Relaxed structures: GaSb/In0.125Ga0.875Sb on AlAs0.375Sb0.625(001)

Each layer is strained to the substrate's lattice, and an alloy is one quasirandom cell.

Bulk In0.125Ga0.875Sb, strained in its (001) plane (14 Ga, 2 In and 16 Sb atoms), relaxed in r2SCAN+rVV10:
32
Lattice="8.4527 0 0 0 8.4527 0 0 0 12.658" pbc="T T T"
Ga 0.024 4.244 0.757
Ga 4.206 4.24 0.765
In 0.022 8.444 0.77
Ga 4.198 8.439 0.773
Sb 6.345 4.309 2.28
Sb 2.113 4.227 2.373
Sb 6.25 8.364 2.374
Sb 2.195 0.005 2.467
Ga 2.13 2.138 3.99
In 6.33 2.136 3.977
Ga 2.127 6.319 3.981
Ga 6.326 6.312 3.974
Sb 8.451 6.336 5.538
Sb 0.084 2.115 5.625
Sb 4.148 2.124 5.645
Sb 4.228 6.321 5.557
Ga 0.014 4.247 7.147
Ga 4.214 4.245 7.145
Ga 0.014 8.431 7.145
Ga 4.213 8.429 7.144
Sb 2.129 4.242 8.702
Sb 6.325 4.228 8.683
Sb 2.115 8.438 8.721
Sb 6.338 8.451 8.702
Ga 2.134 2.127 10.258
Ga 6.318 2.126 10.26
Ga 2.132 6.327 10.26
Ga 6.316 6.327 10.261
Sb 0.002 2.198 11.779
Sb 0.011 6.262 11.76
Sb 4.208 6.341 11.848
Sb 4.223 2.111 11.868

A superlattice of the two layers (44 Ga, 4 In and 48 Sb atoms), relaxed in r2SCAN:
96
Lattice="8.4528 0 0 0 8.4528 0 0 0 37.6626" pbc="T T T"
Ga 0.02 4.25 0.783
Ga 4.209 4.251 0.835
Ga 0.02 8.424 0.772
Ga 4.21 8.423 0.78
Sb 6.353 4.229 2.337
Sb 6.343 8.447 2.315
Sb 2.102 4.252 2.378
Sb 2.113 8.423 2.354
Ga 2.11 2.106 3.886
Ga 6.344 2.106 3.881
Ga 2.11 6.344 3.94
Ga 6.344 6.343 3.889
Sb -0.001 2.108 5.443
Sb 4.229 2.11 5.438
Sb 4.239 6.34 5.458
Sb 8.441 6.342 5.465
Ga 4.231 0.004 7.003
Ga 8.45 0.004 7.005
Ga 4.231 4.22 7.002
Ga 8.45 4.22 7.002
Sb 2.111 0.001 8.552
Sb 6.342 0.002 8.556
Sb 2.113 4.225 8.555
Sb 6.341 4.223 8.56
Ga 2.109 2.11 10.109
Ga 6.344 2.11 10.108
Ga 2.109 6.343 10.109
Ga 6.344 6.342 10.109
Sb 4.229 2.103 11.649
Sb 8.449 2.111 11.668
Sb 8.451 6.342 11.674
Sb 4.228 6.351 11.655
Ga 4.231 0.005 13.221
Ga 8.446 0.005 13.233
Ga 4.231 4.223 13.178
Ga 8.446 4.223 13.223
Sb 2.137 4.214 14.736
Sb 2.117 0.014 14.774
Sb 6.333 0.003 14.796
Sb 6.313 4.227 14.758
Ga 2.136 2.132 16.331
Ga 6.313 2.133 16.338
Ga 2.136 6.323 16.276
Ga 6.312 6.324 16.333
Sb 0.002 2.202 17.842
Sb 0.025 6.263 17.8
Sb 4.22 2.115 17.937
Sb 4.194 6.34 17.894
Ga 4.2 4.247 19.477
Ga 0.03 4.252 19.463
In 0.027 8.44 19.475
Ga 4.192 8.434 19.479
Sb 6.346 4.316 20.976
Sb 2.112 4.229 21.081
Sb 6.25 8.359 21.068
Sb 2.195 0.006 21.173
Ga 2.13 2.139 22.69
In 6.332 2.137 22.663
Ga 2.126 6.321 22.682
Ga 6.327 6.312 22.67
Sb 4.229 6.322 24.25
Sb 8.45 6.336 24.231
Sb 0.081 2.115 24.316
Sb 4.152 2.126 24.335
Ga 0.013 4.247 25.835
Ga 4.215 4.246 25.835
Ga 0.013 8.431 25.83
Ga 4.215 8.43 25.829
Sb 2.127 4.24 27.387
Sb 6.326 4.229 27.37
Sb 2.115 8.438 27.402
Sb 6.339 8.451 27.385
Ga 2.132 2.124 28.938
Ga 6.32 2.125 28.94
Ga 2.13 6.329 28.939
Ga 6.318 6.329 28.942
Sb 0.011 6.267 30.44
Sb 4.223 2.109 30.539
Sb 0.001 2.194 30.457
Sb 4.209 6.342 30.52
Ga 0.026 4.243 32.082
Ga 4.207 4.238 32.087
In 0.022 8.447 32.112
Ga 4.199 8.438 32.1
Sb 6.344 4.303 33.598
Sb 2.116 4.225 33.69
Sb 6.244 8.363 33.705
Sb 2.203 0.008 33.795
Ga 2.137 2.144 35.311
In 6.325 2.139 35.302
Ga 2.133 6.314 35.294
Ga 6.321 6.302 35.29
Sb 0.001 6.332 36.835
Sb 0.089 2.116 36.934
Sb 4.227 6.307 36.876
Sb 4.144 2.138 36.976
